Relaxed structures from a DFT study of trisilylamine adsorbed on bare monoclinic ZrO2(-111)

They can include metastable forms and reference structures, such as a clean host or a free molecule. Learned potentials proposed many of the starting structures, and made any amorphous part.

A slab (H9NO72Si3Zr36), relaxed in r2SCAN+rVV10 with the first 36 atoms held:
121
Lattice="11.9703 0 0 -4.9808 11.1149 0 0 0 30" pbc="T T F"
O 8.003 3.232 5
O 2.352 6.937 5
O -3.298 10.642 5
O 10.682 0.442 5.446
O 5.032 4.147 5.446
O -0.619 7.852 5.446
O 4.436 0.532 5.537
O -1.214 4.237 5.537
O 5.106 7.942 5.537
O 8.232 0.659 5.926
Zr 9.528 2.347 5.899
O 2.582 4.364 5.926
Zr 3.877 6.052 5.899
O -3.069 8.069 5.926
Zr -1.773 9.757 5.899
O 1.8 2.027 6.142
O 8.12 5.732 6.142
O 2.47 9.437 6.142
Zr 3.832 2.599 6.155
Zr -1.819 6.304 6.155
Zr 4.501 10.009 6.155
Zr 6.307 0.128 6.431
Zr 0.589 0.353 6.428
Zr 0.657 3.833 6.431
Zr 6.909 4.058 6.428
Zr 6.976 7.538 6.431
Zr 1.258 7.763 6.428
O 5.876 2.143 6.948
O 0.226 5.848 6.948
O 6.546 9.553 6.948
O -0.562 2.257 7.149
O 5.758 5.962 7.149
O 0.108 9.667 7.149
O 8.593 3.098 7.498
O 2.943 6.803 7.498
O -2.708 10.508 7.498
O 3.772 2.955 8.135
O -1.879 6.654 8.134
O 4.443 10.359 8.141
O 6.696 0.209 8.512
O 1.039 3.909 8.515
O 7.361 7.627 8.509
O 0.244 0.307 8.733
O 6.562 4.01 8.735
O 0.913 7.718 8.737
Zr 5.535 2.071 9.046
Zr -0.091 5.775 9.065
Zr 6.205 9.472 9.05
O 4.249 0.471 9.194
O -1.39 4.17 9.242
O 4.915 7.886 9.223
Zr -0.287 2.292 9.298
Zr 6.049 6.006 9.293
Zr 0.395 9.699 9.287
Zr 8.612 3.605 9.506
Zr 2.953 7.29 9.545
Zr -2.682 11.009 9.491
O 9.728 1.719 9.576
O 4.103 5.433 9.6
O -1.562 9.139 9.598
Zr 8.45 0.126 9.757
Zr 2.798 3.871 9.754
Zr -2.845 7.532 9.752
O 1.772 1.886 10.081
O 8.102 5.593 10.07
O 2.457 9.29 10.088
O 7.294 1.978 10.297
O 1.651 5.693 10.297
O -4.004 9.392 10.295
O -1.099 6.659 10.645
O 4.57 2.941 10.659
O 5.256 10.379 10.674
O 6.086 6.546 11.306
O 0.427 10.227 11.302
O -0.293 2.683 11.365
O 8.924 3.617 11.644
O -2.411 11.066 11.632
O 3.24 7.328 11.72
O 2.46 3.745 11.81
O 8.125 0.058 11.858
O -3.175 7.472 11.862
Zr 1.502 1.783 12.273
Zr 7.674 2.053 12.378
Zr 7.734 5.558 12.364
Zr 2.113 9.23 12.357
Zr -3.615 9.482 12.372
Zr 2.052 5.741 12.546
Zr 4.519 3.3 12.636
O 6.557 3.867 12.618
Zr -1.146 7.002 12.644
O 0.859 7.569 12.599
O 0.252 0.203 12.738
O 0.07 5.157 12.719
Zr 5.192 10.726 12.655
O 5.773 1.538 12.925
Zr -1.284 3.564 12.881
Zr 5.141 7.274 12.928
O 6.44 8.973 12.887
Zr -0.502 10.945 12.911
O 4.075 5.325 13.145
O 3.303 1.715 13.326
O 9.556 1.685 13.302
O -2.354 5.424 13.318
O -1.746 9.105 13.253
O 3.992 9.194 13.341
O 6.693 6.391 13.805
O 1.02 10.059 13.796
O 0.416 2.733 13.901
H 2.3 3.982 14.025
H -0.725 6.993 14.842
Si 1.048 4.021 14.872
N 1.713 5.934 14.966
H -0.356 4.528 15.189
H 4.128 7.109 15.152
Si 0.522 6.983 15.674
H 3.982 4.768 15.822
Si 3.255 6.053 15.773
H 0.988 8.379 15.797
H 1.535 3.478 16.169
H 0.062 6.468 16.986
H 3.031 6.542 17.162

A slab (H9NO72Si3Zr36), relaxed in r2SCAN+rVV10 with the first 36 atoms held:
121
Lattice="11.9703 0 0 -4.9808 11.1149 0 0 0 30" pbc="T T F"
O 8.003 3.232 5
O 2.352 6.937 5
O -3.298 10.642 5
O 10.682 0.442 5.446
O 5.032 4.147 5.446
O -0.619 7.852 5.446
O 4.436 0.532 5.537
O -1.214 4.237 5.537
O 5.106 7.942 5.537
O 8.232 0.659 5.926
Zr 9.528 2.347 5.899
O 2.582 4.364 5.926
Zr 3.877 6.052 5.899
O -3.069 8.069 5.926
Zr -1.773 9.757 5.899
O 1.8 2.027 6.142
O 8.12 5.732 6.142
O 2.47 9.437 6.142
Zr 3.832 2.599 6.155
Zr -1.819 6.304 6.155
Zr 4.501 10.009 6.155
Zr 6.307 0.128 6.431
Zr 0.589 0.353 6.428
Zr 0.657 3.833 6.431
Zr 6.909 4.058 6.428
Zr 6.976 7.538 6.431
Zr 1.258 7.763 6.428
O 5.876 2.143 6.948
O 0.226 5.848 6.948
O 6.546 9.553 6.948
O -0.562 2.257 7.149
O 5.758 5.962 7.149
O 0.108 9.667 7.149
O 8.593 3.098 7.498
O 2.943 6.803 7.498
O -2.708 10.508 7.498
O 3.78 2.95 8.139
O -1.877 6.67 8.134
O 4.441 10.362 8.147
O 6.703 0.221 8.514
O 1.045 3.913 8.505
O 7.354 7.616 8.52
O 0.242 0.304 8.739
O 6.571 4.013 8.739
O 0.91 7.715 8.733
Zr -0.119 5.769 9.044
Zr 5.552 2.061 9.05
Zr 6.201 9.489 9.084
O 4.246 0.48 9.193
O -1.404 4.178 9.184
Zr -0.276 2.288 9.287
Zr 6.04 5.994 9.3
O 4.922 7.871 9.251
Zr 0.399 9.715 9.281
Zr 8.619 3.607 9.508
Zr 2.954 7.304 9.495
Zr -2.689 11.009 9.517
O 9.744 1.732 9.612
O 4.068 5.422 9.567
O -1.548 9.138 9.609
Zr 2.801 3.826 9.748
Zr 8.477 0.119 9.796
Zr -2.85 7.554 9.751
O 1.784 1.884 10.072
O 8.113 5.607 10.091
O 2.444 9.301 10.077
O 7.303 1.99 10.312
O 1.625 5.664 10.29
O -3.993 9.386 10.294
O 4.591 2.965 10.673
O -1.087 6.638 10.664
O 5.219 10.336 10.697
O -0.234 2.851 11.296
O 6.022 6.344 11.346
O 0.434 10.284 11.285
O 3.208 7.295 11.614
O 8.898 3.661 11.652
O -2.38 11.058 11.674
O 8.13 0.089 11.902
O 2.475 3.752 11.856
O -3.174 7.481 11.852
Zr 1.434 1.823 12.349
Zr 7.792 5.551 12.345
Zr 2.065 9.271 12.343
Zr 7.699 2.094 12.394
Zr 1.981 5.736 12.364
Zr -3.557 9.479 12.421
O 0.189 0.137 12.481
Zr -1.134 7.021 12.643
O 0.888 7.576 12.614
Zr 4.531 3.3 12.65
O 6.571 3.928 12.799
Zr 4.923 7.196 12.829
O 6.384 8.821 12.822
Zr 5.178 10.726 12.779
O 5.773 1.572 12.871
Zr -1.186 3.545 12.907
O 0.116 5.242 12.947
Zr -0.508 10.99 12.9
O -1.613 9.067 13.169
O 3.926 9.113 13.226
O 9.575 1.718 13.288
O 3.327 1.774 13.343
O 3.887 5.389 13.291
O -2.332 5.455 13.342
O 0.337 2.619 13.784
O 6.883 6.64 13.828
O 1.017 10.1 13.792
H -3.797 8.755 14.352
Si 6.697 8.24 14.591
H 5.169 7.813 14.717
H -3.43 11.095 14.697
N 6.075 10.104 15.006
H 3.61 11.007 15.309
Si -4.55 10.991 15.693
H 6.985 7.864 16.008
Si 4.648 10.211 16.025
H 0.05 1.24 16.111
H 4.094 8.884 16.367
H -3.985 10.248 16.848
H 4.977 10.935 17.283

A slab (H9NO72Si3Zr36), relaxed in r2SCAN+rVV10 with the first 36 atoms held:
121
Lattice="11.9703 0 0 -4.9808 11.1149 0 0 0 30" pbc="T T F"
O 8.003 3.232 5
O 2.352 6.937 5
O -3.298 10.642 5
O 10.682 0.442 5.446
O 5.032 4.147 5.446
O -0.619 7.852 5.446
O 4.436 0.532 5.537
O -1.214 4.237 5.537
O 5.106 7.942 5.537
O 8.232 0.659 5.926
Zr 9.528 2.347 5.899
O 2.582 4.364 5.926
Zr 3.877 6.052 5.899
O -3.069 8.069 5.926
Zr -1.773 9.757 5.899
O 1.8 2.027 6.142
O 8.12 5.732 6.142
O 2.47 9.437 6.142
Zr 3.832 2.599 6.155
Zr -1.819 6.304 6.155
Zr 4.501 10.009 6.155
Zr 6.307 0.128 6.431
Zr 0.589 0.353 6.428
Zr 0.657 3.833 6.431
Zr 6.909 4.058 6.428
Zr 6.976 7.538 6.431
Zr 1.258 7.763 6.428
O 5.876 2.143 6.948
O 0.226 5.848 6.948
O 6.546 9.553 6.948
O -0.562 2.257 7.149
O 5.758 5.962 7.149
O 0.108 9.667 7.149
O 8.593 3.098 7.498
O 2.943 6.803 7.498
O -2.708 10.508 7.498
O 3.781 2.968 8.129
O -1.877 6.648 8.141
O 4.444 10.375 8.139
O 6.7 0.211 8.511
O 1.035 3.924 8.518
O 7.367 7.628 8.509
O 0.24 0.31 8.743
O 6.56 4.005 8.741
O 0.916 7.718 8.734
Zr 6.208 9.485 9.049
Zr 5.548 2.066 9.051
Zr -0.113 5.781 9.057
O 4.257 0.466 9.181
O 4.913 7.887 9.169
Zr -0.286 2.305 9.335
O -1.398 4.176 9.256
Zr 6.047 6.003 9.28
Zr 0.398 9.704 9.289
Zr 8.609 3.59 9.526
Zr 2.97 7.321 9.518
Zr -2.677 11.002 9.483
O 9.735 1.721 9.603
O 4.101 5.431 9.618
O -1.559 9.135 9.585
Zr 2.807 3.85 9.732
Zr 8.446 0.129 9.77
Zr -2.846 7.544 9.758
O 1.806 1.886 10.039
O 8.1 5.59 10.067
O 2.449 9.301 10.079
O 7.297 1.974 10.308
O 1.649 5.691 10.296
O -4 9.4 10.288
O 4.527 2.901 10.647
O -1.065 6.684 10.673
O 5.227 10.342 10.672
O 6.079 6.604 11.276
O 0.419 10.221 11.315
O -0.215 2.725 11.378
O -2.38 11.064 11.627
O 8.93 3.615 11.689
O 3.252 7.343 11.659
O 2.459 3.747 11.835
O -3.192 7.497 11.838
O 8.099 0.054 11.871
Zr 1.532 1.766 12.214
Zr 7.721 5.56 12.315
Zr 7.692 2.061 12.425
O 6.494 3.898 12.412
Zr 2.026 5.755 12.378
Zr 2.114 9.242 12.379
Zr -3.617 9.478 12.377
O 0.247 0.175 12.614
Zr 4.514 3.32 12.62
Zr -1.139 7.034 12.673
O 0.902 7.555 12.678
Zr 5.192 10.718 12.655
O 0.112 5.178 12.911
Zr 5.131 7.275 12.899
O 6.453 8.953 12.936
Zr -0.493 10.967 12.925
O 5.781 1.569 12.957
Zr -1.282 3.605 12.981
O 9.64 1.602 13.202
O -2.369 5.503 13.187
O 3.327 1.742 13.313
O 3.9 5.355 13.251
O -1.736 9.096 13.258
O 3.984 9.157 13.353
O 6.63 6.328 13.778
O 1.021 10.072 13.81
O 0.512 2.538 13.905
H 7.846 3.1 14.495
H 1.542 0.623 15.2
N -1.639 3.748 15.159
H -1.073 6.405 15.217
Si 0.43 1.622 15.271
H 11.149 0.821 15.35
Si 8.844 3.108 15.659
Si -0.87 5.074 15.92
H 0.606 4.909 15.951
H 8.865 1.695 16.105
H 0.625 2.404 16.511
H 8.146 3.939 16.674
H -1.365 5.286 17.306

A slab (H9NO72Si3Zr36), relaxed in r2SCAN+rVV10 with the first 36 atoms held:
121
Lattice="11.9703 0 0 -4.9808 11.1149 0 0 0 30" pbc="T T F"
O 8.003 3.232 5
O 2.352 6.937 5
O -3.298 10.642 5
O 10.682 0.442 5.446
O 5.032 4.147 5.446
O -0.619 7.852 5.446
O 4.436 0.532 5.537
O -1.214 4.237 5.537
O 5.106 7.942 5.537
O 8.232 0.659 5.926
Zr 9.528 2.347 5.899
O 2.582 4.364 5.926
Zr 3.877 6.052 5.899
O -3.069 8.069 5.926
Zr -1.773 9.757 5.899
O 1.8 2.027 6.142
O 8.12 5.732 6.142
O 2.47 9.437 6.142
Zr 3.832 2.599 6.155
Zr -1.819 6.304 6.155
Zr 4.501 10.009 6.155
Zr 6.307 0.128 6.431
Zr 0.589 0.353 6.428
Zr 0.657 3.833 6.431
Zr 6.909 4.058 6.428
Zr 6.976 7.538 6.431
Zr 1.258 7.763 6.428
O 5.876 2.143 6.948
O 0.226 5.848 6.948
O 6.546 9.553 6.948
O -0.562 2.257 7.149
O 5.758 5.962 7.149
O 0.108 9.667 7.149
O 8.593 3.098 7.498
O 2.943 6.803 7.498
O -2.708 10.508 7.498
O 3.772 2.946 8.14
O -1.877 6.668 8.143
O 4.444 10.381 8.128
O 6.693 0.22 8.511
O 1.045 3.911 8.515
O 7.365 7.612 8.508
O 0.244 0.313 8.732
O 6.562 4.009 8.734
O 0.916 7.716 8.743
Zr -0.114 5.783 9.046
Zr 5.536 2.059 9.051
Zr 6.225 9.479 9.062
O 4.249 0.467 9.221
O -1.397 4.178 9.203
O 4.923 7.88 9.198
Zr -0.286 2.291 9.288
Zr 6.05 6.001 9.284
Zr 0.402 9.71 9.303
Zr 8.61 3.619 9.499
Zr 2.972 7.316 9.514
Zr -2.69 10.962 9.516
O 9.742 1.74 9.61
O 4.086 5.423 9.587
O -1.544 9.124 9.602
Zr 2.808 3.848 9.745
Zr 8.461 0.127 9.752
Zr -2.867 7.557 9.786
O 1.788 1.864 10.084
O 8.102 5.605 10.075
O 2.466 9.306 10.069
O 7.297 1.989 10.301
O 1.644 5.681 10.299
O -3.992 9.388 10.267
O 5.209 10.357 10.634
O 4.566 2.946 10.67
O -1.087 6.636 10.676
O -0.23 2.82 11.338
O 6.051 6.485 11.302
O 0.454 10.231 11.317
O 8.927 3.654 11.633
O 3.265 7.33 11.646
O -2.376 11.046 11.702
O 2.455 3.74 11.845
O 8.144 0.077 11.876
O -3.193 7.48 11.895
Zr 1.529 1.749 12.231
Zr 7.677 2.077 12.376
Zr 7.739 5.583 12.375
Zr 2.043 5.749 12.38
Zr 2.125 9.236 12.36
O 0.187 0.232 12.483
Zr 4.517 3.322 12.648
O 6.554 3.886 12.635
Zr -1.106 6.998 12.647
Zr -3.588 9.481 12.562
Zr 5.184 10.716 12.642
O 0.925 7.543 12.66
O 6.383 8.952 12.726
Zr -1.283 3.579 12.835
O 5.771 1.561 12.935
Zr 5.124 7.285 12.891
O 0.134 5.18 12.951
Zr -0.465 10.953 12.964
O -1.541 9.001 13.129
O 9.565 1.763 13.286
O 3.921 5.35 13.25
O -2.334 5.422 13.335
O 3.977 9.149 13.343
O 3.29 1.784 13.353
O 6.659 6.404 13.797
O 1.09 10.078 13.808
O 0.399 2.62 13.906
N -3.67 9.733 14.724
H 5.865 10.818 14.774
H 2.103 4.149 15.095
H -1.237 10.771 15.095
Si 1.005 3.167 15.33
Si 6.783 9.844 15.488
H 6.01 8.578 15.553
Si -2.225 9.758 15.631
H -1.493 8.473 15.762
H 1.523 2.046 16.149
H -0.091 3.864 16.057
H 6.863 10.422 16.854
H -2.481 10.27 17.006
